Relaxed point defects in Ti2GeN (P63/mmc)

Each is one defect in a periodic cell, named by the atoms that it adds and removes. Nearby atoms may have rearranged, and its site needn't be the most stable one. Unless it was free, the lattice is the bulk crystal's, which may come from another functional.

O in place of one N atom (Ge24N23OTi48), relaxed in r2SCAN:
96
Lattice="-9.0744 -5.2391 0 9.0744 -5.2391 0 0 0 12.86" pbc="T T T"
N -1.512 -7.86 0
N 1.512 -7.86 0
N -6.051 -5.239 0
N -3.025 -5.239 0
N 0 -5.239 0
N 3.025 -5.239 0
N 6.051 -5.239 0
N -4.537 -2.62 0
N -1.512 -2.619 0
N 1.512 -2.619 0
N 4.537 -2.62 0
O 0 0 0
Ti -3.023 -6.988 1.149
Ti 3.023 -6.988 1.149
Ti -4.54 -4.367 1.149
Ti -1.511 -4.363 1.149
Ti 1.511 -4.363 1.149
Ti 4.54 -4.367 1.149
Ti 0 -6.986 1.152
Ti -7.537 -4.351 1.17
Ti 7.537 -4.351 1.17
Ti 0 -1.776 1.17
Ti -3.024 -1.746 1.152
Ti 3.024 -1.746 1.152
Ge 0 -8.734 3.216
Ge -4.537 -6.114 3.214
Ge -1.511 -6.111 3.214
Ge 1.511 -6.111 3.214
Ge 4.537 -6.114 3.214
Ge -6.048 -3.492 3.217
Ge -3.027 -3.492 3.214
Ge 0 -3.494 3.217
Ge 3.027 -3.492 3.214
Ge 6.048 -3.492 3.217
Ge -1.511 -0.872 3.216
Ge 1.511 -0.872 3.216
Ti -3.023 -6.986 5.278
Ti 0 -6.984 5.278
Ti 3.023 -6.986 5.278
Ti -7.562 -4.366 5.279
Ti -4.538 -4.367 5.278
Ti -1.513 -4.364 5.278
Ti 1.513 -4.364 5.278
Ti 4.538 -4.367 5.278
Ti 7.562 -4.366 5.279
Ti -3.026 -1.747 5.278
Ti 0 -1.747 5.279
Ti 3.026 -1.747 5.278
N -1.513 -7.858 6.43
N 1.513 -7.858 6.43
N -6.049 -5.239 6.43
N -3.025 -5.239 6.43
N 0 -5.239 6.43
N 3.025 -5.239 6.43
N 6.049 -5.239 6.43
N -4.537 -2.62 6.43
N -1.513 -2.62 6.43
N 1.513 -2.62 6.43
N 4.537 -2.62 6.43
N 0 0 6.43
Ti 0 -8.731 7.581
Ti -4.538 -6.111 7.582
Ti -1.513 -6.114 7.582
Ti 1.513 -6.114 7.582
Ti 4.538 -6.111 7.582
Ti -6.048 -3.492 7.582
Ti -3.023 -3.493 7.582
Ti 0 -3.494 7.582
Ti 3.023 -3.493 7.582
Ti 6.048 -3.492 7.582
Ti -1.513 -0.873 7.581
Ti 1.513 -0.873 7.581
Ge -3.027 -6.986 9.646
Ge 0 -6.984 9.643
Ge 3.027 -6.986 9.646
Ge -7.564 -4.367 9.644
Ge -4.537 -4.364 9.646
Ge -1.511 -4.368 9.646
Ge 1.511 -4.368 9.646
Ge 4.537 -4.364 9.646
Ge 7.564 -4.367 9.644
Ge -3.026 -1.747 9.643
Ge 0 -1.744 9.644
Ge 3.026 -1.747 9.643
Ti 0 -8.702 11.69
Ti -4.54 -6.112 11.711
Ti -1.511 -6.115 11.711
Ti 1.511 -6.115 11.711
Ti 4.54 -6.112 11.711
Ti -6.05 -3.493 11.708
Ti -3.023 -3.49 11.711
Ti 0 -3.492 11.708
Ti 3.023 -3.49 11.711
Ti 6.05 -3.493 11.708
Ti -1.538 -0.888 11.69
Ti 1.538 -0.888 11.69
